Relaxed structures from a DFT study of the reaction BCl3(g) + H* → BCl2* + HCl(g) (exchange with a surface group; the two bonds swap partners) at a surface Si atom that is rebonded to a step on H-covered Si(001)-2×1 with rebonded SB steps

They can include metastable forms and reference structures, such as a clean host or a free molecule. Learned potentials proposed many of the starting structures, and made any amorphous part.

A slab (BCl3H92Si204), relaxed in r2SCAN+rVV10 with the first 128 atoms held:
300
Lattice="15.3748 0 0 0 30.7495 0 0 0 25" pbc="T T F"
H 1.922 0.789 6
H 5.766 0.789 6
H 9.609 0.789 6
H 13.453 0.789 6
H 1.922 3.055 6
H 5.766 3.055 6
H 9.609 3.055 6
H 13.453 3.055 6
H 1.922 4.633 6
H 5.766 4.633 6
H 9.609 4.633 6
H 13.453 4.633 6
H 1.922 6.899 6
H 5.766 6.899 6
H 9.609 6.899 6
H 13.453 6.899 6
H 1.922 8.476 6
H 5.766 8.476 6
H 9.609 8.476 6
H 13.453 8.476 6
H 1.922 10.742 6
H 5.766 10.742 6
H 9.609 10.742 6
H 13.453 10.742 6
H 1.922 12.32 6
H 5.766 12.32 6
H 9.609 12.32 6
H 13.453 12.32 6
H 1.922 14.586 6
H 5.766 14.586 6
H 9.609 14.586 6
H 13.453 14.586 6
H 1.922 16.164 6
H 5.766 16.164 6
H 9.609 16.164 6
H 13.453 16.164 6
H 1.922 18.43 6
H 5.766 18.43 6
H 9.609 18.43 6
H 13.453 18.43 6
H 1.922 20.007 6
H 5.766 20.007 6
H 9.609 20.007 6
H 13.453 20.007 6
H 1.922 22.273 6
H 5.766 22.273 6
H 9.609 22.273 6
H 13.453 22.273 6
H 1.922 23.851 6
H 5.766 23.851 6
H 9.609 23.851 6
H 13.453 23.851 6
H 1.922 26.117 6
H 5.766 26.117 6
H 9.609 26.117 6
H 13.453 26.117 6
H 1.922 27.695 6
H 5.766 27.695 6
H 9.609 27.695 6
H 13.453 27.695 6
H 1.922 29.961 6
H 5.766 29.961 6
H 9.609 29.961 6
H 13.453 29.961 6
Si 1.922 1.922 6.968
Si 5.766 1.922 6.968
Si 9.609 1.922 6.968
Si 13.453 1.922 6.968
Si 1.922 5.766 6.968
Si 5.766 5.766 6.968
Si 9.609 5.766 6.968
Si 13.453 5.766 6.968
Si 1.922 9.609 6.968
Si 5.766 9.609 6.968
Si 9.609 9.609 6.968
Si 13.453 9.609 6.968
Si 1.922 13.453 6.968
Si 5.766 13.453 6.968
Si 9.609 13.453 6.968
Si 13.453 13.453 6.968
Si 1.922 17.297 6.968
Si 5.766 17.297 6.968
Si 9.609 17.297 6.968
Si 13.453 17.297 6.968
Si 1.922 21.14 6.968
Si 5.766 21.14 6.968
Si 9.609 21.14 6.968
Si 13.453 21.14 6.968
Si 1.922 24.984 6.968
Si 5.766 24.984 6.968
Si 9.609 24.984 6.968
Si 13.453 24.984 6.968
Si 1.922 28.828 6.968
Si 5.766 28.828 6.968
Si 9.609 28.828 6.968
Si 13.453 28.828 6.968
Si 0 1.922 8.327
Si 3.844 1.922 8.327
Si 7.687 1.922 8.327
Si 11.531 1.922 8.327
Si 0 5.766 8.327
Si 3.844 5.766 8.327
Si 7.687 5.766 8.327
Si 11.531 5.766 8.327
Si 0 9.609 8.327
Si 3.844 9.609 8.327
Si 7.687 9.609 8.327
Si 11.531 9.609 8.327
Si 0 13.453 8.327
Si 3.844 13.453 8.327
Si 7.687 13.453 8.327
Si 11.531 13.453 8.327
Si 0 17.297 8.327
Si 3.844 17.297 8.327
Si 7.687 17.297 8.327
Si 11.531 17.297 8.327
Si 0 21.14 8.327
Si 3.844 21.14 8.327
Si 7.687 21.14 8.327
Si 11.531 21.14 8.327
Si 0 24.984 8.327
Si 3.844 24.984 8.327
Si 7.687 24.984 8.327
Si 11.531 24.984 8.327
Si 0 28.828 8.327
Si 3.844 28.828 8.327
Si 7.687 28.828 8.327
Si 11.531 28.828 8.327
Si 0 3.844 9.63
Si 3.844 3.844 9.63
Si 7.687 3.844 9.631
Si 11.532 3.844 9.629
Si 3.863 11.526 9.615
Si 7.668 11.526 9.617
Si 11.551 11.526 9.615
Si 15.355 11.526 9.616
Si 3.863 26.91 9.616
Si 7.668 26.91 9.615
Si 11.551 26.911 9.615
Si 15.355 26.911 9.615
Si 3.867 15.381 9.667
Si 7.663 15.381 9.668
Si 11.558 15.381 9.667
Si 15.35 15.381 9.668
Si 3.876 19.219 9.711
Si 7.654 19.219 9.711
Si 11.564 19.219 9.711
Si 15.342 19.219 9.711
Si 3.868 23.057 9.669
Si 7.662 23.057 9.669
Si 11.556 23.057 9.669
Si 15.35 23.057 9.669
Si 3.848 7.718 9.798
Si 7.684 7.718 9.797
Si 11.532 7.718 9.797
Si 15.373 7.718 9.796
Si 3.844 30.718 9.793
Si 7.686 30.718 9.793
Si 11.535 30.718 9.792
Si 15.373 30.719 9.794
Si 1.922 3.843 10.944
Si 5.765 3.845 10.947
Si 9.611 3.842 10.942
Si 13.452 3.844 10.946
Si 1.922 11.498 10.87
Si 9.61 11.496 10.87
Si 9.611 15.385 10.949
Si 1.922 26.94 10.869
Si 9.609 26.939 10.869
Si 5.764 11.58 10.959
Si 13.453 11.58 10.958
Si 1.921 15.382 10.952
Si 1.922 19.219 11.006
Si 9.609 19.22 11.006
Si 1.922 23.056 10.953
Si 9.609 23.056 10.952
Si 5.765 26.856 10.957
Si 13.453 26.857 10.958
Si 5.764 15.433 11.069
Si 13.453 15.429 11.073
Si 5.765 23.009 11.073
Si 13.453 23.009 11.073
Si 1.923 7.758 11.236
Si 9.607 7.755 11.238
Si 13.452 7.777 11.247
Si 5.765 19.22 11.174
Si 13.453 19.219 11.174
Si 1.921 30.678 11.233
Si 5.763 30.655 11.24
Si 9.612 30.675 11.229
Si 13.453 30.659 11.245
Si 5.768 7.775 11.253
Si 1.921 13.395 12.16
Si 9.614 13.399 12.154
Si 1.922 25.043 12.161
Si 9.609 25.043 12.161
Si 5.761 13.477 12.331
Si 13.453 13.471 12.338
Si 1.921 17.27 12.303
Si 9.61 17.271 12.303
Si 1.922 21.168 12.304
Si 9.609 21.169 12.304
Si 5.766 24.966 12.338
Si 13.453 24.967 12.338
Si 1.921 2.009 12.427
Si 5.763 1.996 12.419
Si 9.614 2.002 12.42
Si 13.453 2.003 12.427
Si 1.922 5.676 12.429
Si 5.769 5.68 12.44
Si 9.608 5.672 12.431
Si 13.452 5.684 12.43
Si 9.611 9.849 12.53
Si 1.923 9.851 12.527
Si 1.922 28.588 12.525
Si 9.61 28.587 12.524
Si 5.763 9.882 12.566
Si 13.453 9.88 12.56
Si 5.765 17.274 12.555
Si 13.453 17.273 12.555
Si 5.765 21.165 12.556
Si 13.453 21.165 12.556
Si 5.765 28.557 12.558
Si 13.453 28.558 12.559
Si -0.001 2.637 13.642
Si 3.846 2.632 13.64
Si 7.688 2.615 13.628
Si 11.531 2.636 13.641
Si -0.001 5.048 13.642
Si 3.843 5.043 13.644
Si 7.691 5.019 13.641
Si 11.53 5.048 13.645
Si 0.062 13.135 13.567
Si 3.781 13.138 13.566
Si 11.468 13.136 13.567
Si 7.749 13.153 13.552
Si 0.062 25.304 13.567
Si 3.781 25.304 13.567
Si 7.75 25.304 13.567
Si 11.469 25.303 13.567
Si 0.024 10.636 13.737
Si 3.818 10.642 13.742
Si 11.508 10.637 13.739
Si 7.712 10.668 13.717
Si 0.024 27.802 13.736
Si 3.82 27.802 13.736
Si 7.711 27.803 13.735
Si 11.507 27.802 13.736
Si 0.115 17.182 13.804
Si 3.728 17.183 13.803
Si 7.803 17.185 13.803
Si 11.416 17.182 13.803
Si 0.115 21.257 13.803
Si 3.728 21.257 13.804
Si 7.803 21.258 13.803
Si 11.416 21.257 13.803
Si 0.711 15.069 14.9
Si 3.132 15.07 14.9
Si 8.399 15.073 14.899
Si 10.819 15.07 14.9
Si 0.712 23.37 14.9
Si 3.132 23.37 14.9
Si 8.399 23.371 14.9
Si 10.819 23.37 14.9
H 0 2.111 15.039
H 3.845 2.104 15.037
H 7.689 2.09 15.026
H 11.529 2.107 15.038
H 0.001 5.574 15.04
H 3.83 5.562 15.045
H 11.522 5.576 15.042
Si 0.714 19.219 14.98
Si 3.129 19.22 14.98
Si 8.402 19.221 14.979
Si 10.817 19.22 14.98
H 7.706 5.492 15.052
H 0.039 10.145 15.147
H 11.498 10.147 15.149
H 7.733 10.231 15.143
H 0.039 28.294 15.146
H 3.805 28.294 15.145
H 7.727 28.295 15.145
H 11.491 28.293 15.145
H 3.797 10.159 15.153
Cl 5.943 7.779 15.91
H 0.227 15.069 16.313
H 3.617 15.069 16.313
H 7.91 15.063 16.31
H 11.303 15.069 16.313
H 0.227 23.369 16.313
H 3.616 23.37 16.314
H 7.914 23.37 16.313
H 11.304 23.37 16.313
H 0.221 19.219 16.39
H 3.622 19.219 16.39
H 7.908 19.22 16.389
H 11.31 19.219 16.39
Cl 8.898 7.836 16.548
B 7.283 8.434 16.816
Cl 6.989 9.641 18.033

A slab (BCl3H92Si204), relaxed in r2SCAN+rVV10 with the first 128 atoms held:
300
Lattice="15.3748 0 0 0 30.7495 0 0 0 25" pbc="T T F"
H 1.922 0.789 6
H 5.766 0.789 6
H 9.609 0.789 6
H 13.453 0.789 6
H 1.922 3.055 6
H 5.766 3.055 6
H 9.609 3.055 6
H 13.453 3.055 6
H 1.922 4.633 6
H 5.766 4.633 6
H 9.609 4.633 6
H 13.453 4.633 6
H 1.922 6.899 6
H 5.766 6.899 6
H 9.609 6.899 6
H 13.453 6.899 6
H 1.922 8.476 6
H 5.766 8.476 6
H 9.609 8.476 6
H 13.453 8.476 6
H 1.922 10.742 6
H 5.766 10.742 6
H 9.609 10.742 6
H 13.453 10.742 6
H 1.922 12.32 6
H 5.766 12.32 6
H 9.609 12.32 6
H 13.453 12.32 6
H 1.922 14.586 6
H 5.766 14.586 6
H 9.609 14.586 6
H 13.453 14.586 6
H 1.922 16.164 6
H 5.766 16.164 6
H 9.609 16.164 6
H 13.453 16.164 6
H 1.922 18.43 6
H 5.766 18.43 6
H 9.609 18.43 6
H 13.453 18.43 6
H 1.922 20.007 6
H 5.766 20.007 6
H 9.609 20.007 6
H 13.453 20.007 6
H 1.922 22.273 6
H 5.766 22.273 6
H 9.609 22.273 6
H 13.453 22.273 6
H 1.922 23.851 6
H 5.766 23.851 6
H 9.609 23.851 6
H 13.453 23.851 6
H 1.922 26.117 6
H 5.766 26.117 6
H 9.609 26.117 6
H 13.453 26.117 6
H 1.922 27.695 6
H 5.766 27.695 6
H 9.609 27.695 6
H 13.453 27.695 6
H 1.922 29.961 6
H 5.766 29.961 6
H 9.609 29.961 6
H 13.453 29.961 6
Si 1.922 1.922 6.968
Si 5.766 1.922 6.968
Si 9.609 1.922 6.968
Si 13.453 1.922 6.968
Si 1.922 5.766 6.968
Si 5.766 5.766 6.968
Si 9.609 5.766 6.968
Si 13.453 5.766 6.968
Si 1.922 9.609 6.968
Si 5.766 9.609 6.968
Si 9.609 9.609 6.968
Si 13.453 9.609 6.968
Si 1.922 13.453 6.968
Si 5.766 13.453 6.968
Si 9.609 13.453 6.968
Si 13.453 13.453 6.968
Si 1.922 17.297 6.968
Si 5.766 17.297 6.968
Si 9.609 17.297 6.968
Si 13.453 17.297 6.968
Si 1.922 21.14 6.968
Si 5.766 21.14 6.968
Si 9.609 21.14 6.968
Si 13.453 21.14 6.968
Si 1.922 24.984 6.968
Si 5.766 24.984 6.968
Si 9.609 24.984 6.968
Si 13.453 24.984 6.968
Si 1.922 28.828 6.968
Si 5.766 28.828 6.968
Si 9.609 28.828 6.968
Si 13.453 28.828 6.968
Si 0 1.922 8.327
Si 3.844 1.922 8.327
Si 7.687 1.922 8.327
Si 11.531 1.922 8.327
Si 0 5.766 8.327
Si 3.844 5.766 8.327
Si 7.687 5.766 8.327
Si 11.531 5.766 8.327
Si 0 9.609 8.327
Si 3.844 9.609 8.327
Si 7.687 9.609 8.327
Si 11.531 9.609 8.327
Si 0 13.453 8.327
Si 3.844 13.453 8.327
Si 7.687 13.453 8.327
Si 11.531 13.453 8.327
Si 0 17.297 8.327
Si 3.844 17.297 8.327
Si 7.687 17.297 8.327
Si 11.531 17.297 8.327
Si 0 21.14 8.327
Si 3.844 21.14 8.327
Si 7.687 21.14 8.327
Si 11.531 21.14 8.327
Si 0 24.984 8.327
Si 3.844 24.984 8.327
Si 7.687 24.984 8.327
Si 11.531 24.984 8.327
Si 0 28.828 8.327
Si 3.844 28.828 8.327
Si 7.687 28.828 8.327
Si 11.531 28.828 8.327
Si 0.001 3.844 9.63
Si 3.845 3.844 9.631
Si 7.687 3.844 9.631
Si 11.531 3.844 9.63
Si 3.86 11.526 9.615
Si 7.664 11.526 9.617
Si 11.555 11.526 9.613
Si 15.353 11.527 9.613
Si 3.863 26.911 9.616
Si 7.668 26.911 9.616
Si 11.551 26.911 9.616
Si 15.355 26.911 9.616
Si 3.867 15.381 9.668
Si 7.661 15.38 9.669
Si 11.558 15.382 9.667
Si 15.35 15.381 9.669
Si 3.876 19.218 9.711
Si 7.654 19.218 9.711
Si 11.564 19.218 9.711
Si 15.342 19.218 9.711
Si 3.868 23.057 9.669
Si 7.662 23.057 9.669
Si 11.556 23.057 9.669
Si 15.35 23.057 9.669
Si 3.844 7.717 9.795
Si 7.683 7.717 9.794
Si 11.537 7.716 9.792
Si 15.373 7.717 9.794
Si 3.846 30.719 9.794
Si 7.685 30.719 9.795
Si 11.533 30.719 9.794
Si 15.373 30.719 9.795
Si 1.923 3.845 10.945
Si 5.766 3.846 10.948
Si 9.61 3.842 10.945
Si 13.454 3.844 10.944
Si 1.918 11.501 10.866
Si 9.611 11.504 10.863
Si 9.611 15.388 10.949
Si 1.922 26.94 10.869
Si 9.609 26.94 10.869
Si 5.761 11.579 10.963
Si 13.453 11.58 10.959
Si 1.921 15.382 10.954
Si 1.922 19.219 11.007
Si 9.609 19.22 11.007
Si 1.922 23.056 10.953
Si 9.609 23.057 10.953
Si 5.765 26.857 10.958
Si 13.453 26.857 10.958
Si 5.763 15.431 11.073
Si 13.453 15.429 11.074
Si 5.765 23.009 11.073
Si 13.453 23.009 11.073
Si 9.612 7.742 11.224
Si 1.921 7.756 11.234
Si 5.764 7.767 11.247
Si 13.454 7.776 11.246
Si 5.765 19.219 11.175
Si 13.453 19.219 11.174
Si 1.922 30.68 11.235
Si 5.765 30.66 11.245
Si 9.61 30.679 11.233
Si 13.453 30.66 11.245
Si 1.921 13.395 12.162
Si 9.614 13.402 12.156
Si 1.922 25.044 12.161
Si 9.609 25.044 12.161
Si 5.753 13.474 12.341
Si 13.453 13.471 12.339
Si 1.922 17.269 12.305
Si 9.61 17.271 12.306
Si 1.922 21.168 12.304
Si 9.609 21.169 12.304
Si 5.766 24.967 12.338
Si 13.453 24.967 12.338
Si 1.923 2.011 12.429
Si 5.766 2.004 12.427
Si 9.61 2.008 12.428
Si 13.454 2.004 12.426
Si 1.924 5.677 12.431
Si 5.768 5.681 12.439
Si 9.609 5.672 12.434
Si 13.454 5.682 12.428
Si 9.64 9.832 12.505
Si 1.921 9.85 12.514
Si 1.922 28.588 12.525
Si 9.609 28.588 12.525
Si 5.735 9.865 12.564
Si 13.454 9.879 12.56
Si 5.764 17.273 12.559
Si 13.454 17.273 12.557
Si 5.765 21.165 12.556
Si 13.453 21.165 12.556
Si 5.766 28.558 12.559
Si 13.453 28.558 12.559
Si -0.001 2.639 13.642
Si 3.846 2.639 13.644
Si 7.687 2.635 13.641
Si 11.533 2.637 13.642
Si 0 5.05 13.643
Si 11.534 5.049 13.645
Si 7.717 10.686 13.598
Si 0.062 13.133 13.568
Si 3.774 13.13 13.577
Si 11.467 13.137 13.569
Si 7.749 13.171 13.558
Si 0.063 25.304 13.567
Si 3.781 25.304 13.567
Si 7.75 25.304 13.567
Si 11.469 25.304 13.567
Si 7.689 5.046 13.654
Si 3.845 5.051 13.65
Si 0.026 10.634 13.735
Si 11.512 10.639 13.744
Si 0.024 27.802 13.736
Si 3.82 27.802 13.736
Si 7.711 27.803 13.736
Si 11.507 27.803 13.736
Si 3.799 10.636 13.752
Si 0.116 17.18 13.805
Si 3.727 17.179 13.807
Si 7.803 17.184 13.806
Si 11.416 17.182 13.805
Si 0.116 21.257 13.804
Si 3.728 21.256 13.804
Si 7.803 21.258 13.804
Si 11.416 21.258 13.804
Si 0.71 15.067 14.903
Si 3.131 15.066 14.907
Si 8.404 15.078 14.916
Si 10.823 15.07 14.906
Si 0.711 23.37 14.901
Si 3.132 23.37 14.901
Si 8.399 23.371 14.901
Si 10.82 23.371 14.901
H 0 2.112 15.039
H 3.844 2.109 15.04
H 7.689 2.105 15.037
H 11.533 2.109 15.039
H -0.001 5.576 15.04
H 3.842 5.577 15.047
H 11.532 5.576 15.042
Si 0.714 19.219 14.981
Si 3.129 19.219 14.982
Si 8.403 19.221 14.982
Si 10.817 19.22 14.981
H 7.699 5.559 15.053
H 0.046 10.141 15.143
H 3.743 10.129 15.148
H 11.486 10.141 15.149
H 7.795 10.171 15.066
H 0.04 28.294 15.146
H 3.804 28.293 15.146
H 7.727 28.294 15.146
H 11.491 28.293 15.146
Cl 6.263 8.339 15.972
H 0.221 15.067 16.315
H 3.617 15.065 16.319
H 7.906 15.062 16.323
H 11.312 15.066 16.317
H 0.226 23.37 16.313
H 3.617 23.37 16.313
H 7.914 23.37 16.314
H 11.305 23.37 16.313
B 7.147 9.849 16.37
H 0.22 19.219 16.391
H 3.622 19.219 16.391
H 7.908 19.219 16.391
H 11.311 19.219 16.391
Cl 6.154 11.312 16.677
Cl 8.647 9.677 17.32

A slab (BCl2H91Si204), relaxed in r2SCAN+rVV10 with the first 128 atoms held:
298
Lattice="15.3748 0 0 0 30.7495 0 0 0 25" pbc="T T F"
H 1.922 0.789 6
H 5.766 0.789 6
H 9.609 0.789 6
H 13.453 0.789 6
H 1.922 3.055 6
H 5.766 3.055 6
H 9.609 3.055 6
H 13.453 3.055 6
H 1.922 4.633 6
H 5.766 4.633 6
H 9.609 4.633 6
H 13.453 4.633 6
H 1.922 6.899 6
H 5.766 6.899 6
H 9.609 6.899 6
H 13.453 6.899 6
H 1.922 8.476 6
H 5.766 8.476 6
H 9.609 8.476 6
H 13.453 8.476 6
H 1.922 10.742 6
H 5.766 10.742 6
H 9.609 10.742 6
H 13.453 10.742 6
H 1.922 12.32 6
H 5.766 12.32 6
H 9.609 12.32 6
H 13.453 12.32 6
H 1.922 14.586 6
H 5.766 14.586 6
H 9.609 14.586 6
H 13.453 14.586 6
H 1.922 16.164 6
H 5.766 16.164 6
H 9.609 16.164 6
H 13.453 16.164 6
H 1.922 18.43 6
H 5.766 18.43 6
H 9.609 18.43 6
H 13.453 18.43 6
H 1.922 20.007 6
H 5.766 20.007 6
H 9.609 20.007 6
H 13.453 20.007 6
H 1.922 22.273 6
H 5.766 22.273 6
H 9.609 22.273 6
H 13.453 22.273 6
H 1.922 23.851 6
H 5.766 23.851 6
H 9.609 23.851 6
H 13.453 23.851 6
H 1.922 26.117 6
H 5.766 26.117 6
H 9.609 26.117 6
H 13.453 26.117 6
H 1.922 27.695 6
H 5.766 27.695 6
H 9.609 27.695 6
H 13.453 27.695 6
H 1.922 29.961 6
H 5.766 29.961 6
H 9.609 29.961 6
H 13.453 29.961 6
Si 1.922 1.922 6.968
Si 5.766 1.922 6.968
Si 9.609 1.922 6.968
Si 13.453 1.922 6.968
Si 1.922 5.766 6.968
Si 5.766 5.766 6.968
Si 9.609 5.766 6.968
Si 13.453 5.766 6.968
Si 1.922 9.609 6.968
Si 5.766 9.609 6.968
Si 9.609 9.609 6.968
Si 13.453 9.609 6.968
Si 1.922 13.453 6.968
Si 5.766 13.453 6.968
Si 9.609 13.453 6.968
Si 13.453 13.453 6.968
Si 1.922 17.297 6.968
Si 5.766 17.297 6.968
Si 9.609 17.297 6.968
Si 13.453 17.297 6.968
Si 1.922 21.14 6.968
Si 5.766 21.14 6.968
Si 9.609 21.14 6.968
Si 13.453 21.14 6.968
Si 1.922 24.984 6.968
Si 5.766 24.984 6.968
Si 9.609 24.984 6.968
Si 13.453 24.984 6.968
Si 1.922 28.828 6.968
Si 5.766 28.828 6.968
Si 9.609 28.828 6.968
Si 13.453 28.828 6.968
Si 0 1.922 8.327
Si 3.844 1.922 8.327
Si 7.687 1.922 8.327
Si 11.531 1.922 8.327
Si 0 5.766 8.327
Si 3.844 5.766 8.327
Si 7.687 5.766 8.327
Si 11.531 5.766 8.327
Si 0 9.609 8.327
Si 3.844 9.609 8.327
Si 7.687 9.609 8.327
Si 11.531 9.609 8.327
Si 0 13.453 8.327
Si 3.844 13.453 8.327
Si 7.687 13.453 8.327
Si 11.531 13.453 8.327
Si 0 17.297 8.327
Si 3.844 17.297 8.327
Si 7.687 17.297 8.327
Si 11.531 17.297 8.327
Si 0 21.14 8.327
Si 3.844 21.14 8.327
Si 7.687 21.14 8.327
Si 11.531 21.14 8.327
Si 0 24.984 8.327
Si 3.844 24.984 8.327
Si 7.687 24.984 8.327
Si 11.531 24.984 8.327
Si 0 28.828 8.327
Si 3.844 28.828 8.327
Si 7.687 28.828 8.327
Si 11.531 28.828 8.327
Si 0 3.844 9.63
Si 3.844 3.844 9.63
Si 7.688 3.844 9.63
Si 11.531 3.844 9.63
Si 3.865 11.526 9.614
Si 7.668 11.524 9.623
Si 11.548 11.526 9.615
Si 15.355 11.529 9.608
Si 3.863 26.911 9.616
Si 7.668 26.91 9.616
Si 11.551 26.911 9.616
Si 15.355 26.911 9.616
Si 3.867 15.381 9.667
Si 7.663 15.379 9.67
Si 11.558 15.381 9.667
Si 15.35 15.38 9.669
Si 3.877 19.218 9.711
Si 7.655 19.218 9.711
Si 11.564 19.218 9.711
Si 15.342 19.218 9.711
Si 3.869 23.057 9.669
Si 7.663 23.056 9.669
Si 11.556 23.057 9.669
Si 15.35 23.057 9.669
Si 3.847 7.718 9.795
Si 7.686 7.72 9.798
Si 11.531 7.719 9.796
Si 15.373 7.715 9.789
Si 3.846 30.719 9.795
Si 7.685 30.719 9.795
Si 11.533 30.719 9.795
Si 15.373 30.719 9.795
Si 1.922 3.844 10.944
Si 5.766 3.844 10.945
Si 9.609 3.844 10.944
Si 13.453 3.844 10.944
Si 1.919 11.503 10.858
Si 9.611 11.489 10.879
Si 13.456 11.586 10.947
Si 1.922 26.94 10.869
Si 9.609 26.94 10.869
Si 5.762 11.573 10.966
Si 1.922 15.381 10.953
Si 9.613 15.382 10.952
Si 1.922 19.218 11.006
Si 9.61 19.218 11.007
Si 1.922 23.056 10.953
Si 9.609 23.056 10.953
Si 5.765 26.857 10.958
Si 13.453 26.857 10.958
Si 5.762 15.428 11.072
Si 13.453 15.429 11.073
Si 5.766 23.009 11.073
Si 13.453 23.009 11.073
Si 1.92 7.755 11.227
Si 9.609 7.76 11.243
Si 13.455 7.775 11.238
Si 5.765 19.218 11.174
Si 13.453 19.219 11.174
Si 1.922 30.679 11.234
Si 5.765 30.659 11.245
Si 9.609 30.679 11.235
Si 13.453 30.659 11.245
Si 5.766 7.779 11.251
Si 1.922 13.393 12.16
Si 9.625 13.392 12.159
Si 1.922 25.043 12.161
Si 9.609 25.043 12.161
Si 5.751 13.469 12.336
Si 13.454 13.47 12.336
Si 1.922 17.269 12.304
Si 9.61 17.268 12.305
Si 1.922 21.168 12.304
Si 9.609 21.168 12.304
Si 5.766 24.966 12.338
Si 13.453 24.967 12.338
Si 1.922 2.01 12.429
Si 5.765 2.004 12.427
Si 9.609 2.01 12.429
Si 13.453 2.003 12.426
Si 1.922 5.678 12.428
Si 5.766 5.683 12.428
Si 9.609 5.677 12.43
Si 13.453 5.685 12.425
Si 1.914 9.85 12.501
Si 13.462 9.88 12.534
Si 1.922 28.588 12.525
Si 9.609 28.588 12.525
Si 9.623 9.849 12.553
Si 5.752 9.878 12.58
Si 5.765 17.271 12.557
Si 13.453 17.273 12.556
Si 5.765 21.164 12.556
Si 13.453 21.165 12.556
Si 5.765 28.557 12.559
Si 13.453 28.557 12.56
Si 7.749 13.159 13.542
Si -0.002 2.639 13.641
Si 3.845 2.639 13.642
Si 7.686 2.638 13.642
Si 11.533 2.639 13.642
Si 3.845 5.05 13.642
Si 7.686 5.049 13.644
Si -0.002 5.05 13.641
Si 11.533 5.05 13.642
Si 0.062 13.131 13.563
Si 3.774 13.127 13.575
Si 11.477 13.129 13.575
Si 0.063 25.303 13.567
Si 3.781 25.303 13.567
Si 7.75 25.303 13.567
Si 11.469 25.303 13.567
Si 0.024 10.631 13.722
Si 3.79 10.627 13.737
Si 7.708 10.634 13.746
Si 11.542 10.628 13.737
Si 0.024 27.801 13.736
Si 3.82 27.801 13.737
Si 7.711 27.802 13.736
Si 11.507 27.802 13.736
Si 0.115 17.18 13.804
Si 3.727 17.179 13.805
Si 7.803 17.183 13.804
Si 11.416 17.179 13.805
Si 0.115 21.256 13.804
Si 3.728 21.255 13.804
Si 7.803 21.257 13.803
Si 11.416 21.256 13.804
Si 0.708 15.064 14.899
Si 3.128 15.065 14.903
Si 8.4 15.069 14.899
Si 10.821 15.065 14.904
Si 0.711 23.369 14.9
Si 3.132 23.369 14.9
Si 8.399 23.37 14.9
Si 10.82 23.369 14.9
H -0.001 2.113 15.039
H 3.844 2.113 15.039
H 7.687 2.111 15.04
H 11.532 2.113 15.039
H -0.001 5.577 15.038
H 3.843 5.577 15.039
H 7.686 5.577 15.041
H 11.533 5.577 15.039
Si 0.714 19.217 14.98
Si 3.129 19.217 14.981
Si 8.402 19.22 14.981
Si 10.817 19.218 14.981
H 0.039 10.132 15.129
H 3.695 10.113 15.13
H 11.61 10.115 15.132
H 0.04 28.293 15.146
H 3.804 28.293 15.146
H 7.727 28.293 15.146
H 11.492 28.293 15.146
B 7.699 10.581 15.744
H 0.222 15.064 16.312
H 3.612 15.066 16.316
H 7.907 15.055 16.31
H 11.302 15.068 16.318
H 0.227 23.369 16.314
H 3.616 23.369 16.314
H 7.915 23.369 16.313
H 11.304 23.369 16.314
H 0.221 19.218 16.39
H 3.622 19.218 16.391
H 7.908 19.219 16.39
H 11.31 19.219 16.391
Cl 6.19 10.63 16.637
Cl 9.184 10.709 16.67
